Relaxed structures from a DFT study of the gas-phase ligand exchange Rh(CH2CHCH2)3 + AlH(CH3)2 → RhH(CH2CHCH2)2 + Al(CH2CHCH2)(CH3)2

They can include metastable forms and fragments. Learned potentials proposed many of the starting structures.

An intermediate (1 Al, 11 C, 22 H and 1 Rh atoms, singlet), relaxed in ωB97X-D3(BJ):
35
pbc="F F F"
Rh 0.269 0.906 0.337
C 1.072 1.884 2.151
H 2.01 1.381 2.392
H 1.109 2.976 2.219
C -0.171 1.254 2.402
H -1.058 1.879 2.543
C -0.364 -0.123 2.137
H -1.38 -0.516 2.189
H 0.424 -0.848 2.358
C 1.063 -2.305 -0.323
H 1.173 -2.732 0.684
H 1.331 -3.039 -1.097
C 1.789 -1.049 -0.503
H 1.915 -0.721 -1.543
C 2.315 -0.227 0.468
H 2.975 0.596 0.186
H 2.41 -0.6 1.491
C -1.166 2.391 -0.192
H -1.65 2.967 0.603
H -1.859 1.96 -0.92
C 0.132 2.811 -0.622
H 0.659 3.597 -0.074
C 0.848 1.99 -1.505
H 0.333 1.439 -2.296
H 1.909 2.195 -1.673
Al -0.812 -1.682 -0.759
C -2.286 -2.327 0.376
H -1.969 -2.647 1.382
H -2.767 -3.199 -0.102
H -3.074 -1.563 0.503
C -1.085 -1.674 -2.718
H -1.207 -2.702 -3.107
H -1.988 -1.113 -3.015
H -0.233 -1.227 -3.261
H -0.666 0.067 -0.711

The reactants' complex (1 Al, 11 C, 22 H and 1 Rh atoms, singlet), relaxed in ωB97X-D3(BJ):
35
pbc="F F F"
Rh -0.294 -0.042 -0.82
C -1.498 0.818 0.826
H -1.819 1.778 0.409
H -1.189 0.857 1.87
C -2.098 -0.37 0.345
H -2.043 -1.263 0.975
C -2.447 -0.487 -1.012
H -2.849 0.371 -1.556
H -2.745 -1.468 -1.393
C 0.107 -1.215 -2.638
H -0.857 -1.653 -2.905
H 0.646 -0.733 -3.459
C 0.848 -1.733 -1.557
H 1.927 -1.567 -1.499
C 0.187 -2.162 -0.385
H 0.8 -2.484 0.459
H -0.786 -2.655 -0.471
C -0.553 1.783 -2.023
H -1.474 2.361 -1.903
H -0.325 1.473 -3.045
C 0.485 1.968 -1.088
H 0.329 2.603 -0.212
C 1.59 1.087 -1.087
H 1.96 0.707 -2.044
H 2.348 1.182 -0.309
Al 1.147 -0.188 1.569
C 1.479 1.653 2.233
H 2.096 1.546 3.145
H 0.567 2.192 2.543
H 2.044 2.325 1.564
C 0.119 -1.27 2.879
H 0.794 -1.436 3.739
H -0.777 -0.775 3.292
H -0.19 -2.272 2.535
H 2.472 -0.932 1.022
